Relaxed structures from a DFT study of these cases:
- an O vacancy with added Cl near the interface of orthorhombic Hf0.5Zr0.5O2(100) on amorphous SiO2
- an O vacancy near the interface of orthorhombic Hf0.5Zr0.5O2(100) on amorphous SiO2

They can include metastable forms and reference structures, such as a clean host or a free molecule. Learned potentials proposed many of the starting structures, and made any amorphous part.

A periodic cell (ClHf25O173Si37Zr25, charge +1), relaxed in HSE06:
261
Lattice="11.3069 0 0 0.0483 11.343 0 0 0 25.8547" pbc="T T T"
O 9.687 7.987 0.021
O 11.2 10.259 0.058
O 6.741 1.069 0.183
O 2.882 6 0.173
O 4.956 7.647 0.243
O 9.309 1.897 0.304
O 0.341 6.782 0.331
O 7.266 8.85 0.265
O 4.895 4.137 0.42
O 2.45 10.919 0.387
Hf 1.09 4.969 0.937
Zr 2.412 1.836 0.958
Zr 9.111 4.131 0.956
Hf 3.554 9.279 1.039
Zr 11.286 8.597 1.207
Zr 4.644 5.841 1.308
Zr 6.824 10.693 1.285
Hf 10.46 0.606 1.442
Hf 5.913 2.786 1.37
Hf 8.224 7.402 1.407
O 4.235 1.628 1.804
O 8.783 10.753 1.763
O 10.906 3.725 1.854
O 6.585 6.21 1.883
O 1.852 8.472 1.897
O 7.682 3.341 2.443
O 2.012 3.419 2.45
O 5.314 10.111 2.425
O 0.921 1.104 2.472
O 8.882 5.621 2.598
O 9.895 7.943 2.569
O 3.205 5.604 2.677
O 4.147 7.936 2.668
O 11.024 10.238 2.699
O 6.473 1.039 2.751
O 5.286 4.056 3.016
O 0.701 6.171 2.953
O 7.474 8.698 2.971
O 9.787 1.638 3.116
O 3.007 10.772 3.065
Zr 4.587 0.529 3.618
Zr 0.249 2.863 3.615
Zr 2.409 7.342 3.615
Zr 7.048 5.13 3.654
Zr 9.251 9.711 3.721
Hf 7.944 1.827 4.02
Hf 3.419 4.094 4.024
Hf 10.298 6.315 4.019
Hf 5.636 8.609 3.969
Hf 1.248 10.895 3.991
O 3.505 2.007 4.492
O 10.34 4.259 4.534
O 5.826 6.555 4.49
O 1.251 8.81 4.526
O 8.084 11.118 4.537
O 0.509 1.3 5.045
O 7.294 3.574 5.068
O 2.746 5.836 5.135
O 9.562 8.11 5.06
O 5.053 10.366 5.058
O 1.675 3.568 5.244
O 8.463 5.84 5.227
O 6.175 1.316 5.341
O 3.943 8.101 5.283
O 10.702 10.395 5.27
O 4.676 4.286 5.725
O 0.174 6.549 5.732
O 6.953 8.847 5.68
O 2.46 11.107 5.746
O 9.17 2.045 5.762
Zr 2.309 1.817 6.287
Zr 9.1 4.098 6.29
Zr 4.563 6.363 6.283
Zr 0.06 8.646 6.265
Zr 6.826 10.913 6.277
Hf 10.374 0.654 6.596
Hf 8.1 7.439 6.583
Hf 3.642 9.699 6.629
Hf 5.848 2.902 6.663
Hf 1.357 5.154 6.658
O 6.407 6.263 7.128
O 4.122 1.772 7.226
O 10.936 4.009 7.186
O 1.906 8.6 7.167
O 8.662 10.879 7.156
O 0.824 1.158 7.616
O 9.864 7.979 7.643
O 7.614 3.458 7.722
O 3.133 5.697 7.714
O 5.396 10.274 7.713
O 8.749 5.705 7.842
O 11.026 10.235 7.809
O 4.257 8.015 7.89
O 6.507 1.191 7.971
O 1.982 3.425 7.955
O 7.489 8.602 8.325
O 9.777 1.765 8.429
O 5.235 3.994 8.428
O 0.749 6.304 8.35
O 3.065 10.853 8.396
Zr 9.159 9.782 8.81
Zr 0.175 2.905 8.944
Zr 6.916 5.254 8.918
Zr 2.487 7.463 8.879
Zr 4.743 0.673 8.974
Hf 1.215 10.859 9.129
Hf 10.191 6.407 9.159
Hf 7.926 1.966 9.318
Hf 5.672 8.747 9.328
Hf 3.418 4.082 9.363
O 5.695 6.662 9.71
O 1.185 8.803 9.695
O 10.3 4.359 9.814
O 8.211 11.291 9.925
O 3.536 2 10.027
O 0.645 1.244 10.138
O 9.542 8.19 10.213
O 2.726 5.874 10.284
O 10.638 10.452 10.29
O 7.316 3.734 10.405
O 8.404 5.992 10.403
O 5.082 10.52 10.38
O 6.191 1.501 10.597
O 3.91 8.278 10.571
O 1.613 3.574 10.651
O 4.679 4.354 11.044
O 11.245 6.546 11.008
O 7.003 8.992 10.97
O 9.154 2.227 11.133
O 2.24 10.873 11.111
Zr 11.193 8.745 11.295
Zr 2.19 1.565 11.521
Zr 9.051 4.302 11.496
Zr 4.445 6.453 11.476
Zr 6.834 11.027 11.645
Hf 10.038 0.485 11.661
Hf 1.226 5.282 11.864
Hf 8.188 7.554 11.857
Hf 5.927 3.079 12.061
O 6.379 6.379 12.172
Hf 3.618 9.803 12.28
Cl 1.873 7.983 12.409
O 10.884 3.977 12.515
O 0.279 1.472 12.641
O 8.536 11.14 12.577
O 3.586 0.718 12.875
O 3.089 5.672 12.896
O 9.884 8.175 12.874
O 11.002 10.275 12.852
O 8.783 5.808 12.993
O 6.179 1.298 13.09
O 7.459 3.823 13.213
O 4.645 7.772 13.19
O 5.39 10.381 13.181
O 1.918 3.179 13.29
Si 0.286 2.869 13.443
O 4.507 3.25 13.527
Si 6.11 7.228 13.604
O 7.316 8.247 13.573
Si 4.944 0.523 13.801
O 0.866 5.728 13.833
Si 10.393 9.262 14.001
O 2.806 9.809 14.129
Si 7.821 5.151 14.152
Si 3.185 3.426 14.397
Si 2.346 6.019 14.382
O 6.478 5.992 14.624
O 0.384 8.734 14.781
O 11.036 2.667 14.891
O 9.279 9.595 15.119
O 2.956 4.786 15.231
O 2.571 7.38 15.21
Si 1.963 8.899 15.16
O 4.873 0.691 15.41
O 2.897 2.248 15.471
O 8.707 4.983 15.482
O 0.388 0.281 15.986
Si 11.069 1.743 16.222
Si 4.151 1.804 16.386
O 9.552 7.34 16.428
O 5.06 3.152 16.538
O 9.52 1.54 16.623
Si 9.273 8.931 16.623
Si 9.427 5.759 16.724
O 1.868 9.549 16.653
O 10.816 4.992 17.048
Si 0.62 10.467 17.135
O 0.549 2.615 17.329
O 7.499 3.053 17.308
O 7.857 9.145 17.432
O 10.535 9.639 17.371
Si 6.049 3.579 17.75
O 3.725 1.356 17.882
Si 8.698 2.154 17.869
Si 11.086 3.8 18.127
O 6.112 5.153 18.14
O 8.643 5.568 18.104
O 0.945 11.274 18.5
O 8.071 0.946 18.719
O 9.731 3.092 18.699
Si 7.125 8.911 18.898
O 5.57 2.75 19.047
Si 7.349 5.804 19.005
O 5.51 9.059 19.191
O 0.656 4.32 19.347
O 7.34 7.374 19.292
Si 4.279 1.833 19.353
O 1.299 6.879 19.696
O 7.845 9.944 19.91
Si 8.489 0.053 19.994
Si 0.359 10.92 19.967
O 10.117 11.257 20.036
O 0.57 9.343 20.087
O 4.739 0.527 20.153
O 3.309 2.639 20.384
O 7.466 5.053 20.42
Si 1.168 5.418 20.381
O 3.112 8.704 20.396
Si 1.579 8.212 20.575
Si 4.718 8.781 20.605
O 2.633 5.064 20.924
O 1.022 0.396 21.145
O 5.085 4.335 21.229
O 8.052 0.843 21.309
Si 3.573 3.879 21.431
O 5.215 7.434 21.36
Si 4.711 0.148 21.73
Si 6.593 4.596 21.697
O 0.195 5.516 21.676
O 5.073 9.92 21.703
O 1.112 7.921 22.104
O 7.242 3.233 22.246
O 3.288 0.414 22.391
Si 7.272 1.64 22.439
Si 1.712 0.623 22.571
O 5.785 1.026 22.552
O 6.513 5.749 22.837
Si 0.471 6.615 22.839
Si 5.484 7.002 22.898
O 3.362 3.641 23.027
O 1.394 2.097 23.165
O 4.109 6.665 23.666
O 10.421 6.776 23.697
O 1.248 10.9 23.692
O 8.103 1.404 23.812
O 6.187 8.197 23.764
O 1.625 6.199 23.876
Si 2.499 2.831 24.135
Si 2.844 6.927 24.669
O 3.303 1.733 24.99
O 2.681 8.456 25.171
Si 7.933 1.909 25.305
Si 10.196 6.449 25.281
Si 5.891 8.669 25.26
Si 1.144 11.092 25.274
O 1.86 3.571 25.492
O 10.68 4.801 25.537
O 5.217 10.093 25.648
O 7.441 3.408 25.667
O 0.591 1.213 25.8
O 8.647 5.903 25.837

A periodic cell (ClHf25O173Si37Zr25, net moment 1 μB), relaxed in HSE06:
261
Lattice="11.3069 0 0 0.0483 11.343 0 0 0 25.8547" pbc="T T T"
O 9.687 7.99 0.02
O 11.2 10.259 0.05
O 6.74 1.072 0.182
O 2.883 6.004 0.171
O 4.957 7.648 0.243
O 9.309 1.904 0.298
O 0.345 6.79 0.324
O 7.267 8.856 0.258
O 4.896 4.145 0.413
O 2.449 10.926 0.382
Zr 2.405 1.841 0.964
Zr 9.108 4.137 0.962
Hf 1.089 4.98 0.956
Hf 3.555 9.294 1.057
Zr 11.286 8.602 1.209
Zr 4.643 5.844 1.316
Zr 6.825 10.696 1.29
Hf 10.456 0.611 1.442
Hf 5.907 2.793 1.372
Hf 8.221 7.407 1.407
O 4.231 1.632 1.795
O 8.782 10.761 1.754
O 10.903 3.725 1.85
O 6.585 6.215 1.879
O 1.853 8.471 1.888
O 7.678 3.342 2.439
O 2.006 3.42 2.448
O 5.308 10.108 2.417
O 0.92 1.106 2.463
O 8.879 5.625 2.592
O 9.893 7.946 2.566
O 6.464 1.04 2.75
O 3.192 5.602 2.671
O 4.144 7.933 2.666
O 11.021 10.243 2.689
O 0.694 6.17 2.941
O 5.28 4.068 3.005
O 7.472 8.71 2.958
O 3.006 10.767 3.043
O 9.784 1.641 3.109
Zr 4.582 0.529 3.624
Zr 0.243 2.866 3.623
Zr 2.408 7.343 3.621
Zr 7.047 5.135 3.66
Zr 9.254 9.713 3.727
Hf 7.94 1.827 4.026
Hf 3.415 4.098 4.03
Hf 10.293 6.318 4.024
Hf 5.636 8.611 3.971
Hf 1.246 10.898 3.987
O 3.504 2.013 4.477
O 10.335 4.262 4.526
O 5.827 6.559 4.481
O 1.244 8.813 4.503
O 8.086 11.121 4.529
O 0.506 1.301 5.032
O 5.054 10.369 5.048
O 7.289 3.577 5.062
O 2.741 5.84 5.131
O 9.556 8.113 5.057
O 1.673 3.57 5.242
O 8.461 5.842 5.223
O 6.183 1.315 5.342
O 3.946 8.103 5.272
O 10.706 10.396 5.258
O 4.677 4.291 5.714
O 0.175 6.552 5.718
O 6.95 8.85 5.665
O 2.466 11.113 5.721
O 9.169 2.048 5.754
Zr 2.301 1.819 6.291
Zr 9.092 4.102 6.299
Zr 4.555 6.369 6.292
Zr 0.067 8.649 6.267
Zr 6.836 10.912 6.294
Hf 10.364 0.649 6.602
Hf 8.085 7.446 6.594
Hf 3.643 9.704 6.626
Hf 5.846 2.905 6.665
Hf 1.349 5.162 6.67
O 6.398 6.256 7.12
O 1.92 8.589 7.12
O 4.118 1.787 7.207
O 10.929 4.017 7.175
O 8.67 10.867 7.15
O 0.813 1.171 7.601
O 9.862 7.982 7.636
O 7.612 3.457 7.718
O 3.133 5.688 7.706
O 5.393 10.282 7.702
O 8.737 5.712 7.839
O 11.053 10.232 7.789
O 4.256 8.022 7.886
O 6.501 1.195 7.964
O 1.97 3.432 7.955
O 0.734 6.326 8.339
O 7.465 8.595 8.306
O 9.769 1.765 8.419
O 5.229 3.993 8.424
O 3.059 10.883 8.36
Zr 9.208 9.746 8.828
Zr 0.163 2.907 8.945
Zr 6.912 5.248 8.926
Zr 2.477 7.48 8.883
Zr 4.735 0.68 8.968
Hf 1.221 10.86 9.14
Hf 10.166 6.429 9.174
Hf 7.925 1.941 9.329
Hf 5.678 8.747 9.331
Hf 3.412 4.095 9.36
O 5.687 6.654 9.709
O 1.269 8.843 9.663
O 10.287 4.354 9.804
O 8.183 11.272 9.916
O 3.529 2.017 10.008
O 0.652 1.262 10.128
O 9.376 8.172 10.229
O 2.715 5.886 10.283
O 10.625 10.482 10.275
O 7.3 3.718 10.404
O 8.385 5.959 10.41
O 5.055 10.531 10.36
O 6.173 1.5 10.595
O 3.928 8.285 10.591
O 1.609 3.591 10.651
O 4.665 4.353 11.043
O 11.224 6.538 10.988
O 6.932 8.985 11.007
O 9.151 2.22 11.132
O 2.263 10.907 11.095
Zr 11.15 8.703 11.264
Zr 2.189 1.587 11.513
Zr 9.042 4.289 11.49
Zr 4.436 6.459 11.484
Zr 6.815 11.018 11.637
Hf 10.033 0.462 11.683
Hf 1.219 5.296 11.861
Hf 8.172 7.551 11.875
Hf 5.918 3.079 12.058
O 6.362 6.36 12.189
Hf 3.6 9.8 12.248
Cl 1.855 7.994 12.402
O 10.88 3.99 12.512
O 0.288 1.492 12.629
O 8.497 11.153 12.579
O 3.565 0.757 12.882
O 3.073 5.671 12.896
O 9.828 8.189 12.903
O 10.96 10.33 12.882
O 8.777 5.798 12.996
O 6.157 1.303 13.092
O 7.456 3.809 13.218
O 4.624 7.745 13.216
O 5.354 10.386 13.173
O 1.914 3.204 13.292
Si 0.286 2.881 13.433
O 4.51 3.282 13.54
Si 6.092 7.211 13.621
O 7.282 8.242 13.603
Si 4.919 0.528 13.793
O 0.851 5.742 13.835
Si 10.378 9.276 13.988
Si 7.815 5.142 14.149
O 2.794 9.824 14.113
Si 3.18 3.455 14.393
Si 2.332 6.04 14.376
O 6.471 5.97 14.638
O 0.369 8.752 14.782
O 11.032 2.677 14.883
Si 1.95 8.914 15.139
O 9.274 9.614 15.129
O 2.945 4.811 15.235
O 2.556 7.395 15.214
O 4.854 0.697 15.408
O 2.889 2.279 15.474
O 8.706 4.983 15.484
O 0.382 0.293 15.987
Si 11.066 1.756 16.213
Si 4.143 1.818 16.377
O 9.547 7.349 16.436
O 5.06 3.16 16.539
O 9.517 1.555 16.622
Si 9.272 8.943 16.617
O 1.865 9.563 16.641
Si 9.422 5.767 16.719
O 10.812 5.005 17.053
Si 0.616 10.474 17.126
O 0.543 2.626 17.326
O 7.498 3.064 17.316
O 7.857 9.154 17.437
O 10.533 9.647 17.378
Si 6.045 3.589 17.749
O 3.72 1.373 17.878
Si 8.698 2.164 17.869
Si 11.083 3.809 18.124
O 6.107 5.163 18.142
O 8.64 5.575 18.104
O 0.943 11.28 18.496
O 8.073 0.955 18.72
O 9.731 3.1 18.703
Si 7.125 8.919 18.898
O 5.566 2.762 19.049
Si 7.347 5.812 19.002
O 5.509 9.066 19.192
Si 4.275 1.844 19.348
O 0.654 4.327 19.347
O 7.338 7.382 19.296
O 1.296 6.887 19.695
O 7.841 9.953 19.914
Si 8.488 0.06 19.994
Si 0.359 10.928 19.962
O 10.115 11.261 20.039
O 4.737 0.538 20.148
O 0.571 9.352 20.088
O 3.306 2.649 20.384
O 7.463 5.06 20.419
Si 1.167 5.425 20.38
O 3.111 8.706 20.397
Si 1.576 8.219 20.576
Si 4.717 8.787 20.605
O 2.634 5.074 20.919
O 1.019 0.407 21.142
O 5.082 4.342 21.234
O 8.052 0.85 21.31
Si 3.569 3.887 21.434
O 5.216 7.443 21.361
Si 4.706 0.159 21.725
Si 6.591 4.604 21.697
O 0.197 5.522 21.677
O 5.067 9.932 21.7
O 1.105 7.928 22.102
O 7.241 3.24 22.241
O 3.284 0.429 22.382
Si 7.271 1.648 22.439
O 5.783 1.035 22.548
Si 1.707 0.636 22.57
O 6.515 5.758 22.834
Si 0.472 6.621 22.842
Si 5.483 7.01 22.902
O 3.352 3.65 23.027
O 1.387 2.109 23.16
O 4.109 6.666 23.664
O 10.421 6.778 23.696
O 1.248 10.909 23.687
O 8.099 1.412 23.811
O 6.182 8.207 23.764
O 1.631 6.209 23.871
Si 2.49 2.84 24.14
Si 2.847 6.936 24.675
O 3.293 1.736 24.984
O 2.688 8.466 25.167
Si 7.929 1.914 25.308
Si 10.197 6.452 25.285
Si 5.887 8.675 25.264
Si 1.143 11.096 25.273
O 1.856 3.579 25.496
O 10.68 4.808 25.542
O 5.214 10.099 25.647
O 7.438 3.414 25.663
O 0.587 1.217 25.793
O 8.646 5.907 25.833

A periodic cell (ClHf25O173Si37Zr25, charge -1), relaxed in HSE06:
261
Lattice="11.3069 0 0 0.0483 11.343 0 0 0 25.8547" pbc="T T T"
O 9.689 7.988 0.006
O 11.198 10.257 0.036
O 6.744 1.067 0.186
O 2.888 6.002 0.165
O 4.959 7.647 0.243
O 7.271 8.86 0.249
O 9.313 1.905 0.29
O 0.352 6.792 0.31
O 4.901 4.146 0.407
O 2.446 10.925 0.375
Zr 2.401 1.841 0.97
Zr 9.109 4.137 0.965
Hf 1.091 4.985 0.969
Hf 3.556 9.307 1.075
Zr 11.289 8.602 1.2
Zr 4.645 5.841 1.32
Zr 6.831 10.691 1.301
Hf 10.458 0.614 1.443
Hf 5.904 2.792 1.377
Hf 8.221 7.407 1.4
O 8.787 10.768 1.744
O 4.23 1.632 1.788
O 10.905 3.721 1.844
O 6.588 6.215 1.872
O 1.854 8.465 1.878
O 7.679 3.337 2.436
O 2.004 3.418 2.444
O 5.302 10.103 2.412
O 0.925 1.105 2.454
O 9.894 7.945 2.548
O 8.88 5.624 2.581
O 3.185 5.597 2.663
O 4.141 7.929 2.668
O 11.026 10.242 2.675
O 6.458 1.037 2.756
O 0.692 6.167 2.921
O 7.469 8.722 2.938
O 5.279 4.075 2.994
O 3.006 10.759 3.02
O 9.786 1.641 3.103
Zr 4.581 0.522 3.631
Zr 0.24 2.866 3.633
Zr 2.407 7.34 3.624
Zr 7.052 5.135 3.662
Zr 9.262 9.711 3.728
Hf 7.942 1.825 4.039
Hf 3.414 4.097 4.034
Hf 10.291 6.319 4.021
Hf 5.639 8.616 3.975
Hf 1.248 10.897 3.985
O 3.512 2.015 4.465
O 10.335 4.263 4.516
O 5.841 6.565 4.476
O 1.248 8.813 4.491
O 8.097 11.12 4.526
O 0.512 1.297 5.018
O 9.556 8.107 5.027
O 5.056 10.372 5.043
O 7.288 3.58 5.059
O 2.742 5.84 5.124
O 1.678 3.568 5.239
O 8.462 5.839 5.209
O 10.71 10.393 5.24
O 3.955 8.102 5.273
O 6.204 1.312 5.358
O 9.177 2.051 5.749
O 4.682 4.292 5.704
O 0.183 6.55 5.694
O 6.952 8.862 5.652
O 2.481 11.115 5.699
Zr 2.301 1.817 6.295
Zr 9.089 4.111 6.316
Zr 4.547 6.365 6.297
Zr 0.073 8.645 6.266
Zr 6.864 10.909 6.322
Hf 10.358 0.639 6.611
Hf 8.052 7.437 6.583
Hf 3.653 9.709 6.631
Hf 5.851 2.909 6.673
Hf 1.344 5.169 6.679
O 6.38 6.238 7.116
O 1.933 8.576 7.099
O 4.125 1.798 7.193
O 10.932 4.024 7.16
O 8.693 10.866 7.162
O 0.81 1.185 7.581
O 9.811 7.976 7.569
O 7.615 3.456 7.718
O 3.141 5.682 7.7
O 11.117 10.221 7.748
O 5.399 10.284 7.697
O 8.727 5.721 7.826
O 4.255 8.028 7.903
O 6.51 1.19 7.978
O 1.97 3.442 7.959
O 0.737 6.352 8.314
O 7.436 8.558 8.307
O 3.064 10.914 8.329
O 9.77 1.778 8.414
O 5.231 3.988 8.427
Zr 9.293 9.653 8.845
Zr 0.155 2.926 8.945
Zr 6.926 5.25 8.933
Zr 2.474 7.479 8.879
Zr 4.735 0.687 8.968
Hf 1.232 10.878 9.133
Hf 10.151 6.527 9.188
Hf 7.935 1.922 9.35
Hf 3.417 4.101 9.366
Hf 5.688 8.734 9.354
O 5.681 6.639 9.729
O 1.411 8.905 9.701
O 10.306 4.369 9.808
O 3.534 2.03 10.001
O 8.242 11.284 9.995
O 0.677 1.287 10.1
O 2.711 5.896 10.285
O 9.192 8.215 10.339
O 5.039 10.543 10.348
O 10.666 10.491 10.257
O 7.297 3.713 10.406
O 8.373 5.957 10.412
O 6.171 1.498 10.604
O 3.954 8.283 10.649
O 1.615 3.606 10.66
O 11.197 6.53 10.99
O 9.157 2.233 11.134
O 4.657 4.346 11.055
Zr 11.108 8.649 11.14
O 6.843 8.977 11.085
O 2.283 10.945 11.091
Zr 2.18 1.611 11.507
Zr 9.055 4.296 11.467
Zr 4.434 6.453 11.512
Zr 6.803 11.008 11.647
Hf 9.975 0.433 11.67
Hf 1.2 5.301 11.858
Hf 8.134 7.537 11.938
Hf 5.919 3.077 12.063
O 6.348 6.317 12.236
Hf 3.573 9.808 12.218
Cl 1.806 8.02 12.398
O 10.875 3.999 12.515
O 0.264 1.497 12.593
O 8.462 11.157 12.631
O 3.54 0.792 12.899
O 3.036 5.669 12.89
O 9.834 8.191 12.889
O 10.937 10.36 12.873
O 8.779 5.78 13.011
O 6.131 1.303 13.102
O 7.467 3.777 13.231
O 5.316 10.386 13.172
O 1.9 3.2 13.298
O 4.603 7.671 13.291
Si 0.272 2.87 13.414
O 4.508 3.306 13.552
Si 6.072 7.153 13.681
O 7.252 8.2 13.684
Si 4.89 0.527 13.793
O 0.825 5.753 13.838
Si 10.376 9.291 13.956
O 2.793 9.831 14.109
Si 7.826 5.104 14.159
Si 3.168 3.468 14.389
Si 2.305 6.05 14.371
O 6.479 5.905 14.681
O 0.356 8.786 14.786
O 11.021 2.671 14.87
Si 1.941 8.926 15.127
O 9.267 9.61 15.111
O 2.925 4.824 15.233
O 2.525 7.401 15.219
O 4.837 0.696 15.415
O 2.883 2.299 15.483
O 8.732 4.955 15.491
O 0.379 0.296 15.977
Si 11.066 1.758 16.199
Si 4.136 1.825 16.374
O 9.545 7.344 16.436
O 5.067 3.159 16.547
O 9.52 1.559 16.624
Si 9.27 8.941 16.592
O 1.862 9.569 16.64
Si 9.432 5.763 16.715
O 10.829 5.017 17.067
Si 0.606 10.473 17.112
O 0.547 2.628 17.312
O 7.504 3.062 17.335
O 7.855 9.152 17.425
O 10.521 9.65 17.37
Si 6.049 3.586 17.755
O 3.712 1.385 17.881
Si 8.711 2.166 17.875
Si 11.098 3.809 18.12
O 8.647 5.568 18.102
O 6.111 5.16 18.15
O 0.921 11.289 18.484
O 8.096 0.952 18.727
O 9.748 3.101 18.707
Si 7.132 8.916 18.885
Si 7.356 5.809 19
O 5.569 2.76 19.057
O 5.516 9.06 19.188
Si 4.273 1.846 19.348
O 0.677 4.317 19.345
O 7.347 7.38 19.29
O 1.31 6.881 19.691
O 7.845 9.948 19.906
Si 8.495 0.052 20.001
Si 0.365 10.928 19.957
O 4.731 0.534 20.142
O 0.593 9.352 20.068
O 10.12 11.244 20.074
O 3.312 2.649 20.394
O 7.472 5.064 20.422
Si 1.182 5.421 20.377
O 3.124 8.7 20.404
Si 1.586 8.216 20.57
Si 4.73 8.785 20.605
O 2.649 5.076 20.92
O 1.037 0.407 21.129
O 5.092 4.341 21.24
O 8.044 0.843 21.312
Si 3.578 3.887 21.443
O 5.231 7.443 21.362
Si 4.708 0.159 21.72
Si 6.601 4.607 21.7
O 0.208 5.519 21.67
O 5.085 9.934 21.694
O 1.096 7.931 22.091
O 7.254 3.241 22.239
O 3.287 0.415 22.383
Si 7.271 1.649 22.441
O 5.777 1.048 22.539
Si 1.711 0.637 22.566
O 6.525 5.761 22.837
Si 0.478 6.62 22.838
Si 5.49 7.012 22.907
O 3.359 3.652 23.033
O 1.396 2.115 23.148
O 4.115 6.665 23.66
O 10.424 6.768 23.687
O 1.242 10.914 23.679
O 8.093 1.407 23.812
O 6.183 8.212 23.764
O 1.644 6.217 23.859
Si 2.492 2.84 24.146
Si 2.854 6.941 24.678
O 3.291 1.73 24.979
O 2.696 8.47 25.16
Si 7.929 1.912 25.313
Si 10.2 6.449 25.281
Si 5.884 8.678 25.268
Si 1.141 11.098 25.268
O 1.858 3.58 25.496
O 10.684 4.809 25.543
O 5.213 10.102 25.648
O 7.438 3.412 25.659
O 0.586 1.219 25.784
O 8.647 5.905 25.824
